Relaxed point defects in MgB2C2 (I4/mcm)

Each is one defect in a periodic cell, named by the atoms that it adds and removes. Nearby atoms may have rearranged, and its site needn't be the most stable one. Unless it was free, the lattice is the bulk crystal's, which may come from another functional.

One C vacancy (B32C31Mg16, charge +2), loosely relaxed in r2SCAN:
79
Lattice="5.2652 5.2652 -6.5756 5.2652 5.2652 6.5756 5.2652 -5.2652 -6.5756" pbc="T T T"
C 8.745 -0.851 -9.866
B 8.623 0.715 -9.867
C 9.688 1.784 -9.864
B 11.251 1.911 -9.893
Mg 7.923 2.663 -8.258
Mg 13.177 2.653 -8.221
C 6.224 -3.422 -6.584
B 5.97 -1.936 -6.572
B 8.577 -0.644 -6.578
B 7.256 0.672 -6.578
C 8.744 0.854 -6.577
C 6.088 1.637 -6.576
C 11.377 1.795 -6.592
B 9.834 1.937 -6.586
B 6.006 3.278 -6.577
B 11.296 3.374 -6.585
C 9.707 3.482 -6.582
C 7.062 4.371 -6.575
B 8.637 4.521 -6.574
C 12.364 4.453 -6.578
B 13.943 4.573 -6.575
Mg 5.164 0.059 -4.871
Mg 7.926 2.658 -4.896
Mg 13.173 2.656 -4.932
Mg 5.257 5.178 -4.893
Mg 10.546 5.262 -4.932
C 6.111 -1.781 -3.356
B 4.541 -1.914 -3.319
C 3.474 -0.855 -3.311
C 8.745 -0.851 -3.284
B 7.174 -0.714 -3.316
B 3.351 0.709 -3.29
B 8.623 0.716 -3.28
C 7.056 0.853 -3.267
C 4.412 1.779 -3.292
C 9.686 1.783 -3.303
B 5.987 1.914 -3.288
B 11.251 1.911 -3.268
B 4.537 3.347 -3.282
B 9.806 3.349 -3.269
C 6.107 3.477 -3.282
C 8.74 4.41 -3.269
B 7.169 4.547 -3.288
B 12.439 4.549 -3.257
B 8.617 5.974 -3.287
C 7.046 6.108 -3.309
C 12.322 6.118 -3.292
C 9.678 7.043 -3.286
B 11.252 7.179 -3.284
C 11.377 3.482 -3.236
Mg 2.693 2.544 -1.705
Mg 7.817 2.631 -1.677
Mg 5.289 5.277 -1.681
Mg 10.429 5.32 -1.704
Mg 5.283 0.003 -1.645
B 1.949 0.694 0.001
C 3.499 0.807 0.007
B 7.203 0.763 0.002
C 8.814 0.911 0.005
C 6.097 1.81 -0.001
B 4.52 1.906 0.002
B 9.89 1.998 -0.001
B 5.934 3.356 0
C 4.28 3.467 0
C 9.743 3.59 0.001
C 7.011 4.411 0.002
B 8.605 4.577 0.006
B 7.147 5.984 0
C 8.7 6.122 0.009
B 9.787 7.152 0.001
C 9.719 8.727 -0.001
Mg 2.695 2.546 1.703
Mg 7.811 2.635 1.674
Mg 5.283 5.28 1.681
B 4.537 3.347 3.282
C 6.108 3.476 3.286
B 7.169 4.547 3.289
C 7.045 6.108 3.312
Mg 5.258 5.183 4.892

One B vacancy (B31C32Mg16, charge -3), loosely relaxed in r2SCAN:
79
Lattice="5.2652 5.2652 -6.5756 5.2652 5.2652 6.5756 5.2652 -5.2652 -6.5756" pbc="T T T"
Mg 10.531 0.085 -11.603
C 8.767 -0.834 -9.873
B 8.646 0.731 -9.887
C 9.709 1.793 -9.905
B 11.274 1.91 -9.911
Mg 7.895 2.672 -8.2
Mg 7.513 -2.494 -8.005
C 11.432 1.865 -6.911
C 9.765 3.55 -6.898
C 6.095 -3.732 -6.777
B 9.876 1.995 -6.778
B 11.319 3.415 -6.774
C 6.107 1.724 -6.66
B 6.038 3.262 -6.553
C 7.096 -0.815 -6.509
B 8.622 -0.647 -6.518
B 7.231 0.712 -6.535
C 8.826 0.951 -6.47
B 8.696 4.521 -6.502
B 13.928 4.574 -6.487
C 7.169 4.237 -6.354
C 12.35 4.457 -6.441
Mg 7.463 -2.62 -5.263
Mg 5.297 -0.471 -5.264
Mg 10.471 0.007 -4.898
Mg 7.935 2.57 -4.904
Mg 10.57 5.359 -4.888
C 6.122 -1.781 -3.402
C 3.485 -0.841 -3.381
C 8.759 4.418 -3.434
B 8.647 5.987 -3.359
C 7.071 6.112 -3.384
B 4.547 -1.907 -3.336
B 7.189 -0.707 -3.304
B 3.375 0.732 -3.337
C 9.706 1.79 -3.312
B 11.276 1.914 -3.326
B 9.815 3.36 -3.328
C 11.393 3.49 -3.274
B 7.188 4.542 -3.323
B 12.462 4.561 -3.293
C 12.344 6.129 -3.303
C 8.76 -0.84 -3.23
B 8.641 0.727 -3.232
C 7.072 0.861 -3.244
B 5.994 1.918 -3.205
C 9.707 7.044 -3.176
B 11.271 7.177 -3.168
C 4.426 1.798 -3.143
B 4.545 3.352 -3.144
C 6.132 3.485 -3.095
Mg 5.228 0.075 -1.684
Mg 7.962 7.835 -1.7
Mg 10.496 -0.029 -1.604
Mg 7.873 2.604 -1.604
Mg 5.303 5.272 -1.621
Mg 10.657 4.942 -1.436
C 9.443 3.479 -0.2
B 9.872 1.985 -0.109
C 6.1 1.826 -0.016
B 4.494 1.924 0.013
B 5.906 3.41 0.04
C 4.371 3.498 -0.026
B 9.806 7.147 0
C 9.724 8.753 -0.009
B 1.907 0.537 0.074
B 7.183 0.763 0.087
C 8.764 0.882 0.122
B 8.446 4.558 0.068
B 7.139 6.064 0.072
C 3.486 0.812 0.19
C 6.884 4.534 0.227
C 8.694 6.144 0.173
Mg 7.967 2.637 1.55
Mg 8.009 7.936 1.69
B 7.178 4.554 3.249
C 7.068 6.121 3.164
B 4.548 3.342 3.364
C 6.122 3.49 3.453

One B vacancy (B31C32Mg16, charge -2, atomic moments summing to 0.6 μB), loosely relaxed in r2SCAN:
79
Lattice="5.2652 5.2652 -6.5756 5.2652 5.2652 6.5756 5.2652 -5.2652 -6.5756" pbc="T T T"
Mg 10.496 -0.004 -11.511
C 8.756 -0.845 -9.931
B 8.638 0.724 -9.919
C 9.704 1.785 -9.92
B 11.272 1.912 -9.916
Mg 7.895 2.647 -8.22
Mg 7.711 -2.544 -8.114
C 11.401 1.877 -6.815
C 9.741 3.554 -6.77
C 6.06 -3.685 -6.675
B 9.844 1.991 -6.721
B 11.309 3.426 -6.723
C 7.114 -0.894 -6.596
B 8.631 -0.676 -6.579
B 7.209 0.668 -6.577
C 6.103 1.712 -6.614
B 6.025 3.273 -6.552
B 13.947 4.571 -6.573
C 8.794 0.92 -6.543
C 12.369 4.465 -6.548
B 8.667 4.554 -6.511
C 7.122 4.308 -6.408
Mg 5.332 -0.471 -5.246
Mg 7.676 -2.546 -5.118
Mg 10.462 0.012 -4.915
Mg 7.908 2.566 -4.923
Mg 10.566 5.361 -4.895
C 6.115 -1.779 -3.396
C 8.748 4.406 -3.386
B 4.539 -1.913 -3.329
C 3.476 -0.85 -3.313
C 8.746 -0.847 -3.301
B 7.174 -0.698 -3.324
B 3.372 0.725 -3.287
B 8.631 0.722 -3.282
C 7.065 0.868 -3.276
C 9.703 1.782 -3.335
B 11.274 1.912 -3.325
B 9.81 3.351 -3.345
C 11.388 3.486 -3.288
B 7.18 4.544 -3.293
B 12.451 4.564 -3.339
B 8.645 5.976 -3.317
C 7.07 6.115 -3.323
C 12.339 6.13 -3.339
B 5.985 1.921 -3.192
C 9.699 7.042 -3.194
B 11.26 7.174 -3.178
C 4.417 1.799 -3.112
B 4.539 3.353 -3.148
C 6.119 3.489 -3.107
Mg 5.238 0.039 -1.702
Mg 10.49 -0.024 -1.66
Mg 7.935 7.833 -1.666
Mg 7.904 2.627 -1.619
Mg 5.332 5.301 -1.603
Mg 10.655 4.864 -1.468
B 9.858 2.039 -0.083
C 9.449 3.507 -0.118
B 7.208 0.764 0.016
C 8.799 0.878 -0.014
C 6.125 1.824 0.021
B 4.515 1.941 0.018
C 4.398 3.498 -0.008
B 9.799 7.144 0.023
C 9.724 8.74 0.001
B 1.903 0.624 0.086
C 3.474 0.85 0.133
B 5.924 3.408 0.062
B 8.437 4.577 0.094
B 7.126 6.074 0.093
C 6.886 4.541 0.219
C 8.684 6.15 0.179
Mg 7.937 2.644 1.568
Mg 8.005 7.932 1.662
C 7.065 6.118 3.247
B 7.17 4.548 3.299
B 4.536 3.337 3.35
C 6.11 3.484 3.455

One interstitial C atom (B32C33Mg16, charge +2), loosely relaxed in r2SCAN:
81
Lattice="5.2652 5.2652 -6.5756 5.2652 5.2652 6.5756 5.2652 -5.2652 -6.5756" pbc="T T T"
Mg 10.522 0.063 -11.466
C 8.704 -0.885 -9.944
B 8.591 0.689 -9.897
B 11.25 1.911 -9.756
C 9.666 1.757 -9.723
Mg 7.917 2.633 -8.218
Mg 13.097 2.704 -8.179
C 7.075 4.375 -6.801
B 8.633 4.525 -6.696
B 8.601 -0.714 -6.606
B 9.789 1.902 -6.55
B 5.994 3.365 -6.57
C 9.686 3.464 -6.561
C 6.958 -0.83 -6.525
C 8.702 0.836 -6.475
C 11.359 1.749 -6.542
C 6.084 1.813 -6.49
B 11.255 3.332 -6.494
C 6.092 -3.611 -6.376
B 7.149 0.761 -6.441
C 12.309 4.416 -6.41
B 13.876 4.607 -6.439
B 6.055 -2.076 -6.34
Mg 10.45 5.341 -5.004
Mg 5.258 0.063 -4.921
Mg 10.528 0.083 -4.916
Mg 7.927 2.702 -4.937
C 3.488 -0.858 -3.522
B 3.387 0.708 -3.388
C 8.816 4.424 -3.393
B 7.208 4.558 -3.356
B 8.626 5.995 -3.363
C 9.674 7.091 -3.396
B 11.255 7.212 -3.401
B 4.531 -1.932 -3.253
C 8.746 -0.829 -3.279
B 7.165 -0.71 -3.25
B 8.64 0.731 -3.254
C 7.073 0.865 -3.282
C 4.452 1.776 -3.298
B 6.015 1.931 -3.287
B 4.549 3.347 -3.311
C 6.129 3.502 -3.29
C 7.064 6.118 -3.344
C 12.276 6.102 -3.322
C 6.102 -1.78 -3.109
C 9.722 1.79 -3.097
B 9.829 3.339 -3.095
B 12.435 4.543 -3.13
B 11.28 1.9 -2.964
C 11.398 3.48 -2.52
Mg 5.301 -0.012 -1.653
Mg 2.818 2.465 -1.706
Mg 5.318 5.239 -1.656
Mg 10.394 5.855 -1.699
Mg 7.858 2.576 -1.626
C 11.091 4.005 -1.102
C 9.804 3.521 -0.262
B 1.91 0.654 -0.064
C 3.472 0.834 -0.112
B 4.523 1.916 -0.06
B 5.991 3.344 -0.054
C 4.398 3.489 -0.103
C 7.102 4.383 -0.065
B 8.665 4.573 -0.095
C 6.076 1.782 -0.013
B 9.834 1.907 -0.03
B 7.173 5.96 -0.018
C 8.74 6.152 -0.047
B 7.144 0.728 0.073
C 8.698 0.921 0.116
B 9.783 7.243 0.087
C 9.69 8.816 0.076
Mg 7.967 7.871 1.612
Mg 2.664 2.543 1.692
Mg 7.793 2.638 1.661
B 7.186 4.587 3.124
B 4.541 3.386 3.215
C 6.113 3.52 3.161
C 7.082 6.172 3.186
Mg 5.261 5.121 4.945

One interstitial C atom (B32C33Mg16, charge +4), loosely relaxed in r2SCAN:
81
Lattice="5.2652 5.2652 -6.5756 5.2652 5.2652 6.5756 5.2652 -5.2652 -6.5756" pbc="T T T"
B 11.185 1.93 -10.051
C 8.667 -0.857 -9.991
B 8.538 0.707 -10.001
C 9.61 1.808 -9.955
Mg 10.595 0.077 -8.227
Mg 8.046 2.718 -8.218
C 6.976 -0.974 -6.698
B 8.622 -0.737 -6.74
C 8.732 0.813 -6.703
C 7.091 4.373 -6.696
C 12.333 4.371 -6.735
B 7.204 0.726 -6.612
B 8.653 4.517 -6.61
B 13.902 4.562 -6.634
C 6.119 1.752 -6.509
B 9.818 1.876 -6.495
B 6.024 3.325 -6.549
B 11.28 3.3 -6.502
C 11.393 1.704 -6.408
C 9.7 3.441 -6.448
C 6.121 -3.599 -6.13
B 6.055 -2.012 -5.673
Mg 10.471 5.354 -5.023
Mg 10.515 -0.013 -4.943
Mg 5.167 0.22 -4.866
Mg 7.918 2.763 -4.903
Mg 5.207 5.187 -4.935
C 6.053 -1.78 -3.978
B 4.483 -1.899 -3.513
B 7.123 -0.706 -3.479
C 12.218 6.101 -3.436
B 11.221 7.24 -3.395
C 3.48 -0.792 -3.273
C 8.687 -0.825 -3.291
C 6.988 0.852 -3.267
C 4.395 1.839 -3.284
B 5.964 1.964 -3.281
B 4.514 3.394 -3.288
C 6.094 3.544 -3.26
C 9.653 7.121 -3.334
B 8.558 0.732 -3.245
B 3.336 0.768 -3.23
C 9.628 1.835 -3.188
C 8.755 4.481 -3.229
B 7.163 4.617 -3.215
B 12.41 4.57 -3.152
B 8.586 6.045 -3.244
B 9.748 3.367 -3.062
C 7.027 6.202 -3.147
B 11.141 1.908 -2.995
C 11.311 3.602 -2.46
Mg 10.398 5.776 -1.732
Mg 5.264 0.095 -1.628
Mg 2.808 2.47 -1.599
Mg 7.828 2.587 -1.624
Mg 7.957 7.91 -1.6
C 11.204 3.801 -1.03
C 9.963 3.483 -0.196
B 7.203 0.69 -0.12
C 8.767 0.872 -0.144
B 8.753 4.529 -0.097
C 3.503 0.83 -0.005
C 6.128 1.759 -0.012
B 4.568 1.903 -0.003
B 9.923 1.873 -0.017
B 6.041 3.322 -0.023
C 4.43 3.474 -0.025
C 7.178 4.33 -0.018
B 7.219 5.915 0.039
C 8.792 6.1 -0.014
B 1.924 0.662 0.096
B 9.822 7.204 0.077
C 9.714 8.764 0.082
Mg 7.726 2.591 1.637
Mg 7.995 7.868 1.603
Mg 2.831 2.472 1.672
B 4.514 3.417 3.243
C 6.093 3.556 3.185
B 7.171 4.616 3.312
C 7.029 6.223 3.445
Mg 5.29 5.13 4.98

One interstitial C atom (B32C33Mg16, charge -2), loosely relaxed in r2SCAN:
81
Lattice="5.2652 5.2652 -6.5756 5.2652 5.2652 6.5756 5.2652 -5.2652 -6.5756" pbc="T T T"
Mg 10.554 0.082 -11.516
C 8.759 -0.82 -9.957
B 8.645 0.745 -9.893
C 9.697 1.804 -9.696
B 11.274 1.983 -9.704
Mg 13.169 2.877 -8.305
Mg 7.76 -2.623 -8.172
Mg 10.545 0.036 -8.239
Mg 7.912 2.643 -8.242
C 7.067 -0.83 -6.868
C 6.07 -3.551 -6.654
B 8.624 -0.738 -6.726
B 7.169 0.726 -6.742
C 6.082 1.766 -6.673
C 8.741 0.832 -6.65
B 5.964 3.321 -6.633
C 7.043 4.369 -6.58
B 8.611 4.516 -6.561
C 11.363 1.777 -6.495
B 9.795 1.899 -6.536
B 11.234 3.339 -6.517
C 9.667 3.457 -6.498
C 12.297 4.411 -6.47
B 13.874 4.532 -6.506
B 5.967 -1.94 -6.392
C 6.743 -1.175 -5.294
Mg 10.494 -0.029 -4.95
Mg 5.088 0.176 -4.926
Mg 7.884 2.604 -4.949
Mg 10.517 5.255 -4.942
B 7.131 -0.751 -3.758
C 8.798 -0.809 -3.382
C 7.08 0.907 -3.4
B 12.458 4.564 -3.356
C 12.34 6.126 -3.396
C 3.53 -0.819 -3.336
B 8.626 0.736 -3.32
B 3.383 0.752 -3.279
C 4.442 1.823 -3.307
C 9.693 1.811 -3.263
B 11.265 1.925 -3.279
B 6.027 1.964 -3.322
B 4.551 3.388 -3.297
B 9.811 3.367 -3.279
C 6.114 3.544 -3.256
C 11.393 3.494 -3.261
C 8.76 4.449 -3.307
B 7.185 4.602 -3.309
B 8.652 6.015 -3.272
C 7.075 6.171 -3.325
C 9.717 7.077 -3.316
B 11.286 7.188 -3.314
B 4.6 -1.885 -3.135
C 6.135 -1.747 -2.924
Mg 5.494 0.03 -1.737
Mg 10.513 0.007 -1.678
Mg 7.894 2.63 -1.678
Mg 10.536 5.135 -1.598
C 6.104 1.764 -0.123
B 4.521 1.877 -0.093
B 9.782 1.878 -0.053
B 5.953 3.335 -0.058
C 4.393 3.441 -0.066
C 9.612 3.428 -0.071
B 9.774 7.154 -0.1
C 9.653 8.725 -0.095
B 1.872 0.676 -0.016
C 3.457 0.817 0.023
C 6.997 4.416 -0.012
B 8.574 4.498 -0.019
B 7.152 5.98 0.017
C 8.724 6.08 0.022
B 7.162 0.71 0.062
C 8.731 0.817 0.116
Mg 7.979 2.649 1.63
Mg 7.879 7.879 1.637
Mg 2.796 2.428 1.655
B 4.587 3.398 3.253
C 6.171 3.484 3.31
B 7.223 4.559 3.261
C 7.073 6.13 3.276

One interstitial C atom (B32C33Mg16, charge -4), relaxed in r2SCAN:
81
Lattice="5.2652 5.2652 -6.5756 5.2652 5.2652 6.5756 5.2652 -5.2652 -6.5756" pbc="T T T"
Mg 10.583 0.067 -11.583
C 8.73 -0.877 -9.885
B 8.632 0.699 -9.9
C 9.711 1.738 -9.935
B 11.27 1.886 -9.926
Mg 7.899 2.745 -8.22
C 6.114 -3.474 -6.762
C 11.386 1.786 -6.81
B 8.563 4.608 -6.788
B 5.99 -1.928 -6.714
B 9.8 1.941 -6.702
B 11.234 3.358 -6.712
C 9.675 3.488 -6.737
C 7.059 -0.863 -6.568
B 8.633 -0.697 -6.55
C 8.725 0.879 -6.568
C 12.292 4.436 -6.59
B 13.87 4.539 -6.563
B 7.153 0.713 -6.546
C 6.077 1.754 -6.498
B 5.964 3.346 -6.478
C 7 4.378 -6.293
Mg 7.846 -2.684 -4.997
Mg 7.937 2.692 -5.001
Mg 10.467 5.192 -5.009
Mg 5.202 0.078 -4.86
C 3.525 -0.901 -3.577
B 4.559 -1.934 -3.39
C 9.645 1.804 -3.353
B 11.23 1.917 -3.39
B 9.787 3.363 -3.364
C 11.345 3.509 -3.371
C 8.734 4.424 -3.441
B 7.162 4.529 -3.36
C 7.056 6.09 -3.424
C 6.145 -1.822 -3.345
C 8.766 -0.846 -3.294
B 7.185 -0.743 -3.311
B 8.604 0.726 -3.313
C 7.026 0.827 -3.288
B 12.421 4.55 -3.328
B 8.627 5.986 -3.35
C 12.323 6.126 -3.309
B 5.971 1.908 -3.155
B 4.534 3.324 -3.164
B 11.256 7.191 -3.154
B 3.297 0.658 -3.079
C 4.413 1.776 -3.125
C 6.12 3.481 -3.053
C 9.668 7.032 -3.036
Mg 7.897 2.653 -1.653
C 2.627 0 -1.649
Mg 5.185 0 -1.644
Mg 2.633 2.522 -1.647
Mg 5.293 5.265 -1.644
Mg 10.506 5.263 -1.645
Mg 7.895 7.874 -1.641
C 9.668 3.496 -0.253
B 1.962 0.668 -0.224
B 9.823 1.921 -0.15
B 7.182 0.742 0.012
C 8.762 0.846 -0.01
C 6.147 1.824 0.05
B 4.559 1.935 0.095
B 6.003 3.381 0.058
C 4.445 3.528 0.064
C 7.058 4.437 0.14
B 8.63 4.545 0.067
B 7.159 5.999 0.076
B 9.786 7.165 0.071
C 9.644 8.725 0.055
C 8.731 6.108 0.154
C 3.524 0.904 0.283
Mg 7.851 2.68 1.702
Mg 5.319 5.193 1.715
Mg 7.933 7.84 1.708
C 7 6.15 3
B 4.557 3.342 3.432
C 6.113 3.472 3.474
B 7.227 4.596 3.507
Mg 5.329 5.262 4.932

One interstitial C atom (B32C33Mg16, charge +3, atomic moments summing to 0.6 μB), loosely relaxed in r2SCAN:
81
Lattice="5.2652 5.2652 -6.5756 5.2652 5.2652 6.5756 5.2652 -5.2652 -6.5756" pbc="T T T"
Mg 10.463 -0.065 -11.517
B 11.194 1.929 -10.062
C 8.661 -0.861 -9.996
B 8.541 0.702 -9.993
C 9.62 1.794 -9.966
Mg 10.587 0.063 -8.213
Mg 8.025 2.687 -8.208
C 6.991 -0.942 -6.657
B 8.63 -0.748 -6.699
C 8.733 0.812 -6.656
C 7.091 4.379 -6.702
C 12.334 4.38 -6.721
B 7.189 0.706 -6.57
B 6.024 3.333 -6.558
B 8.652 4.522 -6.62
B 13.905 4.566 -6.625
C 6.122 1.768 -6.51
B 9.814 1.88 -6.489
B 11.281 3.31 -6.509
C 9.699 3.448 -6.457
C 11.391 1.72 -6.415
C 6.123 -3.59 -6.153
B 6.074 -2.002 -5.719
Mg 10.466 5.348 -5.009
Mg 10.54 0.022 -4.921
Mg 5.178 0.205 -4.895
Mg 7.925 2.756 -4.902
C 6.059 -1.784 -3.986
B 4.495 -1.914 -3.515
B 7.129 -0.711 -3.478
C 12.221 6.1 -3.406
C 9.647 7.113 -3.356
B 11.218 7.227 -3.396
C 3.495 -0.808 -3.277
C 8.693 -0.827 -3.28
C 6.993 0.847 -3.266
C 4.399 1.825 -3.281
B 5.967 1.961 -3.28
B 4.503 3.384 -3.287
C 6.084 3.542 -3.261
B 8.579 6.038 -3.257
B 8.57 0.735 -3.235
B 3.34 0.753 -3.228
C 9.648 1.826 -3.175
C 8.746 4.473 -3.24
B 7.156 4.613 -3.215
B 12.39 4.555 -3.163
B 9.76 3.373 -3.076
C 7.023 6.196 -3.142
B 11.196 1.92 -2.969
C 11.325 3.532 -2.516
Mg 10.395 5.769 -1.733
Mg 5.263 0.105 -1.63
Mg 2.73 2.49 -1.593
Mg 7.863 2.594 -1.615
Mg 7.958 7.905 -1.598
C 11.161 3.89 -1.044
C 9.927 3.495 -0.189
B 7.205 0.696 -0.105
C 8.768 0.873 -0.115
B 8.734 4.53 -0.076
C 3.502 0.833 -0.02
C 6.13 1.759 -0.012
B 4.569 1.906 -0.022
B 9.914 1.894 -0.006
B 6.039 3.326 -0.024
C 4.448 3.474 -0.036
C 7.161 4.348 -0.001
B 7.211 5.929 0.043
C 8.784 6.109 -0.014
B 1.922 0.668 0.082
B 9.822 7.208 0.07
C 9.714 8.77 0.071
Mg 2.833 2.502 1.645
Mg 7.735 2.591 1.638
Mg 7.99 7.859 1.613
B 4.515 3.409 3.236
C 6.095 3.536 3.176
B 7.178 4.586 3.298
C 7.031 6.168 3.426
Mg 5.293 5.153 4.973

One interstitial C atom (B32C33Mg16, charge -1, atomic moments summing to 0.6 μB), loosely relaxed in r2SCAN:
81
Lattice="5.2652 5.2652 -6.5756 5.2652 5.2652 6.5756 5.2652 -5.2652 -6.5756" pbc="T T T"
Mg 10.554 0.063 -11.513
C 8.738 -0.842 -9.97
B 8.627 0.725 -9.898
C 9.678 1.783 -9.685
B 11.254 1.963 -9.701
Mg 13.147 2.849 -8.286
Mg 7.787 -2.622 -8.197
Mg 10.559 0.033 -8.249
Mg 7.917 2.67 -8.249
C 7.091 -0.8 -6.784
B 8.677 -0.69 -6.722
B 7.21 0.776 -6.729
C 6.105 1.783 -6.692
B 5.982 3.346 -6.655
C 6.097 -3.527 -6.631
C 8.77 0.863 -6.647
C 7.058 4.392 -6.581
B 8.63 4.537 -6.556
C 11.386 1.792 -6.486
B 9.826 1.929 -6.528
B 11.256 3.356 -6.511
C 9.689 3.482 -6.481
C 12.318 4.425 -6.487
B 13.889 4.545 -6.532
B 5.981 -1.932 -6.409
C 6.754 -1.148 -5.322
Mg 5.027 0.204 -4.905
Mg 7.885 2.634 -4.94
Mg 13.138 2.624 -4.936
Mg 10.527 5.249 -4.94
B 7.096 -0.776 -3.769
C 8.767 -0.837 -3.458
C 7.057 0.883 -3.454
B 8.605 0.71 -3.365
B 12.436 4.552 -3.361
C 12.321 6.116 -3.414
C 3.502 -0.843 -3.335
B 3.354 0.732 -3.271
C 4.416 1.803 -3.292
B 6.003 1.937 -3.325
B 11.246 1.912 -3.265
B 9.793 3.345 -3.257
B 4.535 3.369 -3.296
C 6.1 3.514 -3.252
C 8.736 4.419 -3.283
B 7.165 4.577 -3.299
B 8.633 5.985 -3.258
C 7.057 6.15 -3.316
C 9.696 7.051 -3.3
B 11.266 7.18 -3.302
C 9.673 1.785 -3.249
C 11.373 3.482 -3.236
B 4.577 -1.907 -3.136
C 6.114 -1.765 -2.933
Mg 5.47 0.004 -1.712
Mg 10.512 0.012 -1.675
Mg 7.9 2.617 -1.672
Mg 10.529 5.15 -1.617
C 6.12 1.779 -0.137
B 4.54 1.899 -0.106
B 5.983 3.346 -0.079
C 4.416 3.467 -0.105
B 9.792 7.174 -0.108
C 9.675 8.742 -0.117
B 1.896 0.695 -0.016
B 7.178 0.721 0.044
C 3.477 0.836 0.023
B 9.803 1.896 -0.029
C 9.642 3.449 -0.037
C 7.026 4.426 -0.009
B 8.6 4.521 -0.007
B 7.172 5.991 0.019
C 8.745 6.098 0.022
C 8.748 0.833 0.093
Mg 7.97 2.646 1.635
Mg 5.259 5.249 1.631
Mg 2.804 2.368 1.671
B 4.552 3.369 3.248
C 6.134 3.478 3.329
B 7.192 4.545 3.263
C 7.05 6.115 3.276

One interstitial C atom (B32C33Mg16, charge -3, atomic moments summing to 0.6 μB), loosely relaxed in r2SCAN:
81
Lattice="5.2652 5.2652 -6.5756 5.2652 5.2652 6.5756 5.2652 -5.2652 -6.5756" pbc="T T T"
Mg 10.568 0.06 -11.573
C 8.737 -0.866 -9.89
B 8.626 0.705 -9.899
C 9.698 1.755 -9.934
B 11.263 1.895 -9.935
Mg 7.896 2.726 -8.216
C 6.111 -3.47 -6.766
C 11.393 1.775 -6.813
B 8.579 4.585 -6.767
B 5.982 -1.924 -6.712
B 9.808 1.928 -6.7
B 11.242 3.344 -6.708
C 9.681 3.474 -6.738
C 7.052 -0.861 -6.568
B 8.628 -0.705 -6.554
C 8.734 0.866 -6.565
C 12.295 4.427 -6.585
B 13.871 4.536 -6.562
B 7.158 0.711 -6.549
C 6.088 1.762 -6.502
B 5.968 3.345 -6.486
C 7.008 4.388 -6.314
Mg 7.826 -2.667 -4.994
Mg 7.953 2.68 -4.996
Mg 10.484 5.182 -5.003
Mg 5.216 0.086 -4.865
C 3.513 -0.884 -3.552
C 8.738 4.424 -3.469
C 7.052 6.103 -3.457
B 4.553 -1.929 -3.382
B 11.235 1.92 -3.381
B 9.791 3.364 -3.366
C 11.354 3.502 -3.367
B 7.168 4.54 -3.381
B 8.622 5.986 -3.377
C 6.136 -1.809 -3.346
C 8.761 -0.845 -3.302
B 7.182 -0.736 -3.314
B 8.606 0.729 -3.315
C 7.029 0.837 -3.294
C 9.653 1.802 -3.349
B 12.426 4.552 -3.328
C 12.315 6.124 -3.312
B 5.979 1.921 -3.158
B 4.543 3.337 -3.167
B 11.248 7.189 -3.154
B 3.314 0.68 -3.098
C 4.418 1.791 -3.124
C 6.129 3.491 -3.05
C 9.662 7.034 -3.042
Mg 2.629 2.539 -1.652
Mg 7.896 2.65 -1.651
C 2.658 0.001 -1.648
Mg 5.213 -0.001 -1.645
Mg 5.3 5.265 -1.644
Mg 10.497 5.264 -1.644
Mg 7.893 7.879 -1.642
B 1.944 0.681 -0.191
C 9.661 3.494 -0.247
B 9.814 1.924 -0.142
B 7.181 0.735 0.013
C 8.76 0.845 -0.003
C 6.136 1.808 0.053
B 4.553 1.929 0.09
B 5.998 3.37 0.067
C 4.433 3.51 0.064
B 8.622 4.544 0.087
B 7.166 5.99 0.092
B 9.791 7.165 0.073
C 9.651 8.727 0.056
C 7.052 4.427 0.168
C 8.736 6.107 0.179
C 3.511 0.884 0.261
Mg 7.83 2.668 1.701
Mg 5.306 5.202 1.705
Mg 7.951 7.85 1.703
C 7.008 6.141 3.023
B 4.547 3.34 3.427
C 6.109 3.47 3.482
B 7.211 4.583 3.477
Mg 5.309 5.264 4.932

One interstitial Mg atom (B32C32Mg17, charge +2), loosely relaxed in r2SCAN:
81
Lattice="5.2652 5.2652 -6.5756 5.2652 5.2652 6.5756 5.2652 -5.2652 -6.5756" pbc="T T T"
C 9.692 1.798 -9.98
B 11.265 1.939 -9.941
C 8.758 -0.845 -9.766
B 8.646 0.722 -9.792
Mg 7.872 -2.589 -8.184
Mg 7.937 2.62 -8.184
C 7.072 -0.832 -6.698
B 8.642 -0.7 -6.661
B 7.199 0.739 -6.664
C 8.767 0.87 -6.696
C 12.342 4.427 -6.684
B 13.916 4.573 -6.653
B 6.011 -1.901 -6.55
C 7.07 4.428 -6.608
B 8.642 4.575 -6.591
C 6.129 -3.463 -6.498
C 6.126 1.788 -6.484
C 11.397 1.795 -6.513
B 9.826 1.941 -6.549
B 6.005 3.359 -6.502
B 11.272 3.365 -6.543
C 9.708 3.504 -6.488
Mg 5.659 0.019 -4.936
Mg 10.188 0.016 -4.935
Mg 7.926 2.719 -4.933
Mg 13.187 3.016 -4.936
Mg 5.343 5.285 -4.934
Mg 10.489 5.285 -4.933
C 6.12 -1.755 -3.384
C 4.437 1.784 -3.37
C 9.709 1.777 -3.401
B 9.829 3.349 -3.366
C 6.125 3.495 -3.367
C 11.403 3.489 -3.392
C 9.702 7.054 -3.381
B 4.543 -1.896 -3.311
B 6.008 1.933 -3.319
B 11.285 1.918 -3.313
B 4.56 3.355 -3.328
C 8.763 4.417 -3.257
B 7.191 4.564 -3.275
B 8.636 5.985 -3.276
C 7.062 6.133 -3.25
B 11.267 7.195 -3.322
C 8.763 -0.841 -3.178
B 7.194 -0.709 -3.205
B 8.636 0.73 -3.209
C 7.067 0.863 -3.17
B 12.448 4.564 -3.218
C 12.336 6.13 -3.187
C 3.484 -0.834 -3.025
B 3.407 0.758 -2.994
Mg 7.876 2.617 -1.688
Mg 5.262 5.235 -1.688
Mg 10.581 5.317 -1.687
Mg 7.939 7.936 -1.685
Mg 5.317 -0.034 -1.605
Mg 10.527 0.049 -1.605
C 7.082 4.438 -0.266
B 8.676 4.539 -0.296
B 7.158 6.029 -0.288
C 8.753 6.129 -0.264
B 7.186 0.729 -0.077
C 8.76 0.876 -0.105
B 1.929 0.732 -0.015
C 3.5 0.878 -0.036
B 9.829 1.94 0.032
B 6.024 3.376 0.022
B 9.814 7.19 0.018
C 6.141 1.806 0.1
B 4.567 1.945 0.072
C 4.448 3.516 0.106
C 9.704 3.511 0.068
C 9.696 8.762 0.106
Mg 7.919 2.28 1.644
Mg 2.662 2.587 1.644
Mg 7.943 5.284 1.641
C 6.126 3.499 3.231
B 4.556 3.352 3.259
B 7.155 4.531 3.572
C 7.077 6.121 3.552
